Relaxed structures: amorphous SiO2/HfO2 with an oxide layer of 75% Bi and 25% Th

Each slab has the added oxide between SiO2 below and HfO2 above. Learned potentials melted, quenched and relaxed it. DFT then relaxed only its middle, for up to 12 steps.

A slab (Bi6Hf24O109Si24Th2), relaxed in r2SCAN:
165
Lattice="10.5 0 0 0 10.5 0 0 0 30" pbc="T T F"
O 4.976 3.59 5.444
O 7.311 4.863 5.495
O 5.118 6.359 5.504
O 5.819 0.955 5.645
O 6.064 8.851 5.556
O 8.697 2.614 5.75
O 8.28 0.032 5.776
O 0.345 1.408 5.822
O 3.318 1.573 5.922
Si 5.746 4.946 5.96
Si 4.845 2.131 6.196
Si 5.002 7.804 6.233
O 3.46 8.271 6.159
Si 6.719 10.214 6.181
Si 9.296 1.217 6.326
Si 8.514 4.124 6.307
O 9.864 5.05 6.253
Si 1.825 1.175 6.5
O 1.703 10.051 6.505
O 1.164 7.209 6.711
Si 2.095 8.552 6.986
Si 0.31 5.913 7.285
O 5.679 4.941 7.593
O 5.481 2.404 7.706
O 1.847 2.175 7.788
O 7.958 3.794 7.804
O 5.318 7.782 7.833
O 6.62 9.999 7.818
O 9.252 0.925 7.955
O 1.253 4.799 8.017
Si 6.4 3.652 8.277
O 9.771 6.56 8.31
O 2.117 8.838 8.584
Si 1.799 3.466 8.766
Si 5.643 9.071 8.767
O 8.858 8.914 8.984
O 4.357 10.012 9.085
Si 8.959 0.01 9.239
O 3.176 3.992 9.567
Si 9.367 7.456 9.583
Si 2.852 9.718 9.721
O 6.532 3.563 9.848
O 7.687 0.642 10.049
O 2.377 0.72 10.024
O 0.962 2.911 10.072
O 6.075 8.517 10.199
O 10.199 0.176 10.281
O 8.207 6.709 10.374
O 0.164 7.571 10.589
Si 1.806 1.857 11.002
O 2.398 8.894 11.056
Si 3.435 4.069 11.205
Si 6.393 3.602 11.435
Si 7.462 0.815 11.642
O 3.033 2.588 11.747
O 4.956 4.279 11.688
Si 1.09 8.229 11.757
Si 5.984 8.647 11.791
Si 10.237 0.287 11.898
O 6.453 2.034 11.954
O 2.574 5.163 11.992
O 0.944 1.296 12.247
O 6.941 9.908 12.219
O 7.53 4.351 12.264
O 8.886 1.004 12.403
Bi 8.425 6.208 12.438
O 4.574 9.126 12.437
O 6.577 7.361 12.543
O 0.086 9.329 12.481
O 1.494 7.227 12.939
Si 1.971 5.734 13.414
O 0.635 4.908 13.819
Si 4.229 9.54 14.001
O 2.658 9.671 14.323
O 4.642 0.645 14.352
Bi 7.232 8.653 14.648
O 2.993 5.707 14.679
O 7.855 6.397 14.759
O 5.133 8.592 14.931
O 7.581 0.384 14.973
Bi 2.53 1.251 14.994
Bi 6.115 2.111 14.999
Bi 10.222 3.932 15.508
O 4.102 2.914 15.705
O 9.637 9.183 16.259
O 9.915 1.773 16.567
Th 3.734 4.848 16.634
Hf 8.604 0.346 16.681
Hf 7.799 6.316 16.694
O 1.445 4.025 16.835
O 7.078 8.266 16.829
O 2.182 0.637 16.936
O 6.681 1.674 16.947
O 9.686 5.499 16.859
O 6.166 5.215 16.985
Bi 0.793 8.771 17.508
Th 0.958 1.884 18.446
O 2.507 6.161 18.5
O 7.704 10.45 18.51
O 4.673 3.538 18.587
Hf 0.619 5.253 18.614
O 10.337 10.328 18.615
O 9.902 3.565 18.688
O 7.587 6.703 18.742
O 5.045 7.007 18.701
O 10.31 7.168 18.682
O 5.127 10.317 18.725
Hf 6.391 8.648 18.792
Hf 6.329 1.615 18.938
O 7.233 3.452 18.9
Hf 6.212 5.147 19.196
O 1.916 3.862 19.522
O 2.59 8.788 19.709
O 2.638 1.41 19.92
Hf 3.6 7.082 20.048
Hf 3.778 10.296 20.223
Hf 9.037 10.375 20.241
Hf 3.608 3.245 20.257
Hf 8.742 3.402 20.291
Hf 8.978 7.012 20.284
O 7.688 8.701 20.302
O 7.728 1.559 20.415
O 10.227 1.668 20.647
O 4.68 5.168 20.645
O 10.272 5.305 20.588
O 5.035 1.692 20.66
O 7.646 5.186 20.659
O 4.996 8.602 20.702
O 10.144 8.689 20.81
O 9.045 10.431 22.349
O 3.796 3.423 22.358
O 9.047 3.419 22.357
O 3.799 6.916 22.353
O 9.046 6.921 22.353
O 3.796 10.432 22.35
O 6.322 3.418 22.547
O 1.069 6.918 22.55
O 1.069 10.423 22.546
O 6.319 10.418 22.55
O 1.072 3.421 22.556
O 6.32 6.914 22.553
Hf 5.203 1.669 22.839
Hf 10.453 1.671 22.841
Hf 5.204 5.165 22.844
Hf 10.455 5.168 22.844
Hf 5.209 8.666 22.84
Hf 10.456 8.671 22.837
Hf 2.54 3.42 23.944
Hf 7.787 3.416 23.939
Hf 2.541 6.918 23.935
Hf 7.792 6.915 23.938
Hf 2.54 10.423 23.934
Hf 7.792 10.42 23.935
O 3.829 1.671 24.312
O 9.078 1.668 24.314
O 3.831 5.17 24.316
O 9.079 5.17 24.312
O 3.833 8.672 24.305
O 9.083 8.672 24.306
O 1.387 1.668 24.368
O 6.636 1.669 24.364
O 1.391 5.172 24.37
O 6.639 5.164 24.369
O 1.394 8.671 24.358
O 6.644 8.666 24.365

A slab (Bi6Hf24O109Si24Th2), relaxed in r2SCAN:
165
Lattice="10.5 0 0 0 10.5 0 0 0 31" pbc="T T F"
O 4.485 0.013 5.404
O 4.401 7.62 5.467
O 4.502 2.638 5.95
O 2.312 8.982 6.044
Si 3.951 9.093 6.003
O 3.802 5.15 6.146
Si 5.057 1.201 6.401
O 6.688 1.162 6.566
Si 4.222 6.594 6.747
O 2.048 3.235 6.778
Si 3.596 3.694 6.795
O 0.42 6.954 7.181
Si 1.615 8.083 7.253
O 10.227 4.294 7.404
O 8.996 0.065 7.453
O 5.656 6.439 7.49
O 4.698 9.013 7.467
O 8.428 6.353 7.679
O 2.917 7.122 7.662
Si 7.608 0.792 7.882
O 4.47 0.941 7.918
Si 0.862 3.185 7.879
Si 9.959 5.845 7.92
O 0.477 1.61 8.062
O 0.916 9.347 8.054
Si 10.395 0.1 8.315
O 4.059 3.789 8.342
Si 6.963 6.134 8.382
Si 5.059 10.08 8.614
O 6.933 4.547 8.672
O 8.03 2.126 8.754
O 6.671 10.283 8.781
O 1.39 3.783 9.305
O 10.341 5.908 9.487
Si 7.128 3.224 9.552
O 6.836 6.901 9.803
O 9.96 0.018 9.867
O 5.696 2.602 9.932
Si 4.228 3.287 9.897
O 4.584 9.621 10.027
Si 0.761 4.879 10.325
O 3.298 2.108 10.605
O 4.179 4.683 10.732
O 7.781 3.609 10.988
O 3.65 7.42 11.054
O 1.848 5.637 11.185
Si 3.99 8.953 11.338
O 10.273 4.163 11.396
Si 7.205 7.051 11.394
Si 3.413 5.876 11.546
O 7.54 8.67 11.548
O 2.74 9.964 11.608
O 8.543 6.129 11.651
Si 2.77 1.124 11.809
Si 8.758 4.558 11.865
Bi 10.078 10.279 11.875
O 1.145 1.326 11.957
O 6.824 0.535 12.536
O 6.145 6.671 12.507
O 9.218 1.577 12.598
O 5.048 9.1 12.575
Si 6.684 9.47 12.71
O 5.655 3.162 13.121
O 3.659 5.753 13.11
O 3.422 1.385 13.246
Hf 7.296 2.256 13.419
O 8.637 3.976 13.377
Bi 0.268 2.711 13.557
Bi 3.931 3.645 14.149
O 7.232 8.926 14.113
O 2.229 7.826 14.294
Th 4.969 7.19 14.56
O 10.1 8.278 14.72
Bi 2.657 10.092 14.755
O 10.337 1.48 15.149
O 0.552 5.74 15.074
Si 0.896 7.339 15.113
O 5.23 4.998 15.252
O 7.325 2.086 15.361
O 4.395 9.324 15.465
Hf 8.381 8.64 15.808
Bi 9.291 4.805 16.074
O 3.809 2.787 16.26
O 6.549 7.639 16.251
O 2.151 0.819 16.488
O 8.843 6.772 16.536
O 3.857 6.725 16.75
O 1.351 7.702 16.694
O 7.089 10.344 16.673
Si 7.338 1.443 16.86
Hf 0.13 1.004 17.091
O 9.646 9.711 17.055
Si 2.915 2.063 17.49
Th 5.053 4.693 17.511
O 8.751 1.875 17.642
O 7.352 4.718 17.569
Si 2.527 7.079 17.598
Bi 5.582 8.934 17.736
O 1.341 2.676 17.814
O 6.3 2.236 17.851
O 9.695 4.562 18.181
O 2.167 5.719 18.465
Hf 8.133 6.548 18.531
O 3.45 0.833 18.597
O 3.702 3.172 18.593
O 0.792 0.038 18.779
O 2.912 8.117 18.849
O 7.779 8.622 18.823
O 5.92 6.696 18.896
O 9.958 7.191 18.882
Hf 9.868 9.074 19.129
Hf 7.965 3.421 19.287
Hf 0.844 4.139 19.287
O 5.83 10.45 19.406
Hf 5.072 1.89 19.564
O 5.93 3.992 19.701
Hf 2.411 10.104 20.001
O 7.948 5.322 20.173
O 9.784 2.991 20.286
Hf 2.377 6.807 20.458
O 0.71 5.692 20.633
O 1.07 8.588 20.631
O 6.949 1.901 20.678
Hf 5.921 5.837 20.711
O 3.913 5.4 20.766
Hf 7.123 9.949 20.807
O 9.126 10.014 20.797
O 1.772 3.3 20.857
O 4.363 2.522 21.333
O 1.377 0.622 21.371
O 3.853 10.447 21.353
O 6.707 8.143 21.477
O 9.394 7.474 21.809
O 3.423 7.746 21.834
Hf 0.366 2.281 22.023
Hf 3.13 3.955 22.263
Hf 10.448 9.246 22.475
Hf 5.837 2.242 22.648
Hf 0.005 5.889 22.581
O 6.501 5.886 22.632
O 6.63 0.199 22.699
O 2.085 5.569 22.844
Hf 2.988 0.478 23.079
O 10.178 3.903 23.125
O 10.137 0.735 23.222
Hf 7.851 7.522 23.16
O 2.236 2.407 23.251
O 7.658 2.61 23.417
O 4.87 4.03 23.353
O 1.703 9.534 23.383
O 0.617 7.444 23.631
Hf 2.708 7.602 23.634
O 8.793 9.201 23.778
O 4.705 1.221 23.903
O 8.914 5.943 23.867
Hf 8.426 0.859 24.337
O 3.825 9.335 24.335
Hf 5.744 9.786 24.316
Hf 5.512 5.744 24.376
O 6.31 7.814 24.487
Hf 8.551 3.986 24.552
O 3.758 6.475 24.878
O 6.896 4.745 25.35
O 6.984 0.167 25.507
O 9.149 2.331 25.456

A slab (Bi6Hf24O109Si24Th2), relaxed in r2SCAN:
165
Lattice="10.5 0 0 0 10.5 0 0 0 30" pbc="T T F"
O 0.985 2.749 5.373
O 1.237 5.369 5.5
O 4.037 5.784 5.571
O 2.121 0.061 5.747
O 10.129 0.573 5.748
O 2.299 7.861 5.725
O 9.185 4.072 5.956
Si 2.515 6.272 6.048
Si 1.067 1.28 6.082
O 7.373 2.01 6.135
Si 0.334 4.105 6.07
O 6.572 4.59 6.059
O 6.233 7.219 6.119
O 8.583 8.67 6.052
Si 5.492 5.781 6.385
Si 7.741 3.559 6.587
Si 1.964 9.177 6.622
O 6.373 9.893 6.592
Si 9.562 9.841 6.66
Si 7.108 8.425 6.751
Si 7.122 0.737 7.15
O 0.416 9.106 7.172
O 8.574 0.166 7.677
O 1.441 1.63 7.651
O 0.587 4.054 7.671
O 2.531 6.176 7.665
O 5.068 5.57 7.945
O 2.905 9.26 7.948
O 7.752 3.458 8.242
O 3.155 3.699 8.216
O 7.347 8.009 8.311
O 6.284 1.317 8.407
Si 1.657 3.068 8.387
Si 3.575 5.255 8.5
Si 7.232 2.388 9.339
Si 2.239 9.219 9.487
O 1.013 10.246 9.725
O 6.728 5.857 9.771
Si 7.357 7.34 9.763
O 8.556 1.827 10.043
O 1.448 2.882 10.032
O 3.625 5.621 10.026
O 1.781 7.749 10.074
O 3.587 9.567 10.327
O 8.857 7.147 10.355
O 6.438 3.3 10.462
O 6.463 8.194 10.836
O 3.592 1.646 10.88
O 8.453 9.78 10.856
Bi 10.005 0.625 10.961
Si 6.72 4.812 10.993
O 5.857 0.253 11.116
Si 4.222 0.201 11.232
Si 2.418 2.647 11.35
Si 6.993 9.6 11.466
Si 3.825 5.366 11.586
Si 1.555 7.276 11.621
O 0.315 6.178 11.73
O 8.167 5.031 11.753
Si 9.175 6.385 11.757
O 3.099 3.978 11.916
O 5.419 5.237 11.953
O 2.955 6.574 12.25
O 1.573 2.07 12.637
O 1.314 8.546 12.573
O 3.909 10.374 12.794
O 8.799 7.156 13.119
O 7.037 9.552 13.096
Bi 5.698 0.399 14.091
Bi 6.782 7.174 14.193
Bi 2.694 9.011 14.227
Si 1.688 2.23 14.298
O 2.582 3.489 14.74
O 4.901 9.06 14.783
O 0.166 2.341 14.924
O 2.307 0.848 14.956
Bi 10.057 6.004 15.124
O 7.943 5.752 15.438
O 2.488 6.932 15.614
O 5.212 6.055 15.748
O 7.23 8.416 15.861
O 5.942 0.572 16.328
O 6.154 3.37 16.364
O 0.248 4.497 16.44
Th 3.404 4.848 16.363
Si 10.379 2.925 16.459
O 10.361 7.491 16.566
Hf 5.512 8.818 16.875
O 3.422 9.258 16.97
Hf 2.474 0.6 17.068
Si 5.592 2.022 17.073
O 3.956 2.09 17.105
O 8.938 2.564 17.059
Hf 6.654 5.309 17.075
Bi 9.223 9.409 17.095
O 0.935 9.746 17.07
Hf 1.791 7.838 17.295
O 1.09 2.247 17.399
O 2.201 5.879 17.994
O 5.876 7.184 18.089
O 5.012 4.683 18.271
O 8.234 5.361 18.258
O 6.222 1.959 18.613
O 5.821 9.669 18.601
O 9.273 0.605 18.865
O 9.035 8.435 18.868
Hf 8.343 2.377 19.046
O 2.367 0.699 19.064
O 2.23 8.014 19.299
Hf 1.29 2.535 19.51
O 9.998 3.521 19.547
O 2.626 3.974 19.888
Hf 2.223 6.022 20.016
Hf 5.8 7.831 20.032
Hf 8.909 5.38 20.11
Hf 5.757 0.323 20.253
Th 5.179 3.939 20.338
O 7.447 3.851 20.28
Hf 9.085 9.8 20.387
Hf 2.209 9.743 20.463
O 0.332 6.184 20.61
O 4.293 9.273 20.59
O 7.571 1.234 20.73
O 4.175 6.412 20.682
O 7.352 6.569 20.73
O 7.117 9.197 20.698
O 4.349 1.738 20.756
O 0.405 9.149 20.815
O 0.632 1.353 20.86
O 2.237 0.068 22.408
O 5.746 0.071 22.405
O 9.247 0.071 22.401
O 2.235 5.32 22.41
O 5.744 5.324 22.405
O 9.242 5.324 22.412
O 2.24 2.592 22.608
O 5.742 2.596 22.598
O 9.241 2.598 22.599
O 2.25 7.845 22.605
O 5.749 7.848 22.596
O 9.252 7.846 22.604
Hf 0.489 1.478 22.891
Hf 3.992 1.48 22.893
Hf 7.494 1.48 22.887
Hf 0.499 6.728 22.898
Hf 3.999 6.731 22.891
Hf 7.498 6.731 22.892
Hf 2.241 4.063 23.993
Hf 5.744 4.065 23.987
Hf 9.241 4.064 23.993
Hf 2.25 9.313 23.993
Hf 5.752 9.313 23.988
Hf 9.252 9.316 23.989
O 0.493 0.102 24.362
O 3.995 0.104 24.361
O 7.503 0.104 24.356
O 0.487 2.911 24.42
O 3.995 2.915 24.418
O 7.49 2.914 24.416
O 0.493 5.353 24.37
O 3.991 5.355 24.359
O 7.49 5.356 24.365
O 0.503 8.161 24.425
O 4.005 8.163 24.419
O 7.498 8.164 24.417

A slab (Bi6Hf24O109Si24Th2), relaxed in r2SCAN:
165
Lattice="10.5 0 0 0 10.5 0 0 0 30" pbc="T T F"
O 5.09 1.649 5.481
O 2.459 2.173 5.497
O 3.092 10.142 5.464
O 7.808 2.2 5.746
O 2.63 7.328 5.771
Si 3.602 1.123 5.966
O 6.095 4.151 6.008
O 10.441 2.784 6.061
O 9.418 0.23 6.224
Si 6.279 2.517 6.198
O 2.141 4.635 6.154
O 0.182 6.115 6.216
Si 3.26 8.761 6.314
Si 1.507 3.139 6.393
Si 9.194 1.832 6.523
Si 1.749 6.162 6.547
O 4.846 8.746 6.537
O 8.343 5.433 6.653
O 9.32 8.074 6.781
Si 6.777 5.261 6.998
O 6.265 6.781 6.953
O 7.219 9.412 7.076
Si 9.443 6.507 7.152
Si 8.832 9.543 7.177
Si 6.088 8.315 7.444
O 3.617 1.126 7.597
O 6.202 2.205 7.797
O 2.619 8.9 7.792
O 1.699 2.822 7.988
O 8.988 1.961 8.147
O 1.749 6.509 8.154
O 6.53 4.688 8.498
Si 3.077 2.262 8.624
O 4.138 3.494 8.725
O 9.324 9.931 8.676
O 9.465 6.393 8.784
Si 5.746 3.326 8.875
Si 2.61 7.685 8.866
O 5.972 8.357 9.076
O 3.969 6.852 9.18
Si 9.424 0.908 9.327
O 0.445 0.935 9.886
O 2.908 1.671 10.068
O 1.865 8.285 10.14
Si 5.03 7.651 10.172
Si 9.626 5.735 10.277
O 5.974 2.905 10.407
O 10.233 4.213 10.536
O 8.413 1.208 10.553
Si 1.681 1.091 10.906
O 8.229 5.77 11.078
O 5.815 6.634 11.129
O 0.126 6.663 11.136
O 4.323 8.732 11.139
Si 0.956 8.034 11.429
O 4.922 0.715 11.485
O 10.347 9.228 11.545
O 7.786 8.373 11.552
Si 5.423 2.228 11.788
Si 7.26 6.828 11.844
O 2.357 10.4 11.764
O 1.225 2.247 11.934
Si 0.13 3.454 11.942
Si 8.26 1.549 12.13
Si 3.965 10.045 12.054
Si 8.964 9.109 12.397
O 6.821 2.04 12.632
O 9.313 2.718 12.559
O 4.318 3.06 12.596
O 1.71 7.679 12.817
O 8.585 0.129 12.892
O 0.923 4.413 12.973
O 7.157 6.605 13.421
O 4.158 9.826 13.62
O 9.295 8.184 13.661
Bi 0.468 6.318 13.928
Th 2.972 3.582 14.331
Bi 4.623 7.836 14.498
Bi 0.3 0.576 14.95
Hf 8.061 7.362 15.129
O 1.934 1.864 15.172
O 2.067 5.792 15.219
O 6.489 8.598 15.283
O 4.699 3.559 15.528
O 7.769 5.476 15.814
O 8.9 9.32 15.898
O 9.255 1.561 16.05
O 5.063 6.324 16.099
Bi 7.404 0.228 16.235
O 0.078 4.303 16.35
O 9.982 7.145 16.306
O 3.646 8.444 16.306
Hf 6.129 4.591 16.471
O 1.007 10.05 16.692
O 7.154 2.88 17.139
Hf 0.995 5.903 17.073
Bi 3.115 10.416 17.147
Hf 9.135 3.365 17.299
Hf 9.946 8.897 17.643
Hf 4.378 7.11 17.846
O 2.858 5.629 17.936
O 8.015 10.052 18.2
O 5.694 5.302 18.271
O 0.998 7.72 18.271
O 5.912 8.219 18.419
O 8.514 4.802 18.598
O 2.28 1.583 18.779
O 3.244 8.996 18.774
O 9.74 2.31 18.903
O 0.643 5.041 18.977
O 5.035 1.198 19.243
O 9.01 7.792 19.193
O 0.186 10.011 19.338
Bi 7.089 1.675 19.529
Hf 7.249 8.653 19.688
Hf 0.633 1.446 19.942
Hf 2.508 5.135 19.88
Hf 1.688 8.707 19.927
O 4.111 6.443 20.004
O 4.122 3.779 20.183
Hf 5.696 5.167 20.222
Th 9.412 5.759 20.192
Hf 3.582 1.835 20.334
O 1.721 3.187 20.714
O 6.935 3.568 20.726
O 7.089 6.736 20.68
O 1.529 6.818 20.732
O 7.09 10.348 20.745
O 2.15 0.1 20.807
O 0.322 1.657 22.349
O 0.317 5.152 22.349
O 5.572 1.652 22.361
O 5.567 5.147 22.363
O 5.569 8.643 22.362
O 0.319 8.654 22.351
O 2.851 1.651 22.545
O 2.847 5.156 22.547
O 2.849 8.654 22.547
O 8.1 1.65 22.555
O 8.094 5.147 22.563
O 8.097 8.649 22.558
Hf 1.734 3.403 22.828
Hf 6.983 3.397 22.849
Hf 1.733 6.904 22.831
Hf 6.983 6.898 22.849
Hf 1.734 10.404 22.831
Hf 6.986 10.399 22.845
Hf 4.317 1.65 23.942
Hf 9.575 1.651 23.94
Hf 9.575 5.148 23.941
Hf 4.316 5.151 23.943
Hf 9.573 8.65 23.941
Hf 4.316 8.65 23.943
O 0.37 3.403 24.307
O 5.613 3.397 24.322
O 0.369 6.901 24.308
O 5.614 6.896 24.322
O 0.368 10.405 24.306
O 5.612 10.4 24.312
O 3.171 3.402 24.358
O 8.428 3.397 24.375
O 3.17 6.904 24.362
O 8.429 6.901 24.371
O 3.17 10.402 24.365
O 8.427 10.401 24.371

A slab (Bi6Hf24O109Si24Th2), relaxed in r2SCAN:
165
Lattice="10.5 0 0 0 10.5 0 0 0 30" pbc="T T F"
O 4.387 8.602 5.37
O 2.157 7.042 5.51
O 7.006 9.18 5.535
O 1.742 9.541 5.588
O 4.971 0.527 5.78
O 9.665 8.575 5.798
Si 2.89 8.423 5.946
Si 5.517 9.542 6.087
O 5.868 2.868 6.225
O 2.182 4.626 6.25
O 10.315 5.756 6.19
O 10.125 0.453 6.318
O 7.888 6.806 6.294
O 8.047 4.34 6.394
Si 8.16 8.385 6.369
Si 0.329 9.527 6.408
O 3.144 2.26 6.533
Si 1.388 6 6.487
Si 4.702 1.822 6.691
O 0.4 2.81 6.708
Si 8.85 5.644 6.859
Si 1.938 3.24 7.013
Si 7.188 3.207 7.116
Si 9.874 1.693 7.29
O 8.286 2.009 7.272
O 3.113 8.473 7.563
O 5.635 9.435 7.7
O 0.643 9.047 7.946
O 1.496 6.551 8.019
O 8.072 8.752 7.963
O 4.987 1.571 8.284
O 8.966 5.626 8.482
Si 1.843 8.073 8.487
O 1.97 3.516 8.598
O 6.578 3.609 8.586
O 10.328 1.296 8.774
Si 6.776 9.222 8.827
Si 5.43 2.735 9.371
O 7.009 0.043 9.693
O 6.272 8.105 9.837
O 4.112 3.505 9.949
O 2.323 7.814 10.038
Si 2.51 3.665 10.061
Si 8.667 5.622 10.078
Si 0.554 1.298 10.256
O 7.058 5.686 10.268
O 1.522 0.034 10.411
O 4.495 6.333 10.43
O 6.029 2.146 10.733
Si 6.01 6.81 10.715
O 9.404 6.938 10.688
O 1.556 2.569 10.798
O 2.224 5.108 10.773
Si 2.98 6.543 10.93
Si 6.261 0.568 11.046
O 9.127 4.349 11
O 9.83 1.409 11.306
O 9.097 9.454 11.298
O 4.883 10.339 11.412
Si 9.622 8.046 11.856
Bi 2.872 9.605 11.861
Si 8.963 0.332 12.161
O 7.349 0.589 12.246
O 6.227 7.142 12.281
O 0.642 8.218 12.336
O 2.989 7.09 12.438
Si 9.075 4.275 12.66
O 7.835 5.23 13.146
O 0.026 4.87 13.187
O 8.725 7.653 13.162
O 8.777 2.897 13.415
Si 7.383 6.766 13.363
Bi 1.674 3.572 13.53
O 9.523 0.244 13.657
Bi 1.548 7.381 14.119
O 2.715 9.144 14.214
Bi 5.746 2.667 14.256
O 4.154 1.35 14.57
O 2.527 5.157 14.633
O 6.784 7.013 14.816
Hf 9.076 1.627 15.056
O 0.495 2.799 15.09
O 7.116 1.611 15.368
O 5.159 3.727 16.021
Th 3.715 10.222 15.996
O 5.791 9.539 16.3
O 9.63 0.181 16.437
Bi 0.046 4.478 16.414
Hf 6.939 7.964 16.529
Th 3.713 5.362 16.651
O 9.092 2.96 16.79
O 2.398 7.206 16.807
O 1.982 3.986 17.105
O 1.674 9.84 17.076
O 8.735 7.398 17.189
O 5.549 6.806 17.357
Si 0.241 10.446 17.55
O 3.397 1.479 17.573
Bi 5.514 2.234 17.928
O 0.433 1.391 18.336
Hf 1.928 8.154 18.59
O 3.813 9.161 18.56
O 10.494 9.225 18.626
Hf 2.115 2.587 18.694
O 7.269 3.592 18.723
O 4.061 3.798 18.657
O 0.108 3.934 18.732
Hf 9.036 2.541 18.769
O 7.034 8.606 18.773
Hf 5.151 7.707 19.149
Hf 9.12 7.793 19.093
O 3.387 6.53 19.191
O 8.224 0.856 19.263
O 0.523 6.779 19.331
O 5.457 0.765 19.768
O 8.704 6.037 20.05
O 2.567 1.446 20.23
O 5.706 6.098 20.224
Hf 3.927 4.913 20.344
Hf 0.082 5.092 20.33
Hf 7.129 10.094 20.281
Hf 7.176 4.71 20.361
Hf 3.657 10.355 20.351
O 1.994 4.137 20.542
O 2.245 8.867 20.584
O 9.017 3.57 20.739
O 5.384 8.899 20.819
O 8.706 8.85 20.781
O 5.468 3.65 20.869
O 0.219 4.858 22.436
O 3.719 4.859 22.438
O 7.221 4.856 22.437
O 0.227 10.109 22.432
O 3.726 10.104 22.433
O 7.221 10.108 22.435
O 0.22 2.333 22.63
O 3.723 2.331 22.623
O 7.218 2.33 22.628
O 0.216 7.582 22.631
O 3.72 7.579 22.634
O 7.224 7.578 22.625
Hf 1.971 3.448 22.916
Hf 5.469 3.45 22.918
Hf 8.969 3.448 22.919
Hf 1.969 8.695 22.916
Hf 5.473 8.696 22.917
Hf 8.97 8.698 22.916
Hf 0.222 0.86 24.017
Hf 3.723 0.86 24.015
Hf 7.219 0.862 24.019
Hf 0.215 6.11 24.022
Hf 3.717 6.11 24.023
Hf 7.22 6.112 24.02
O 1.974 2.006 24.44
O 5.468 2.011 24.446
O 8.968 2.011 24.445
O 1.968 4.814 24.392
O 5.467 4.818 24.393
O 8.968 4.818 24.392
O 1.964 7.257 24.446
O 5.473 7.259 24.444
O 1.975 10.065 24.387
O 5.474 10.067 24.39
O 8.974 10.071 24.384
O 8.966 7.262 24.451
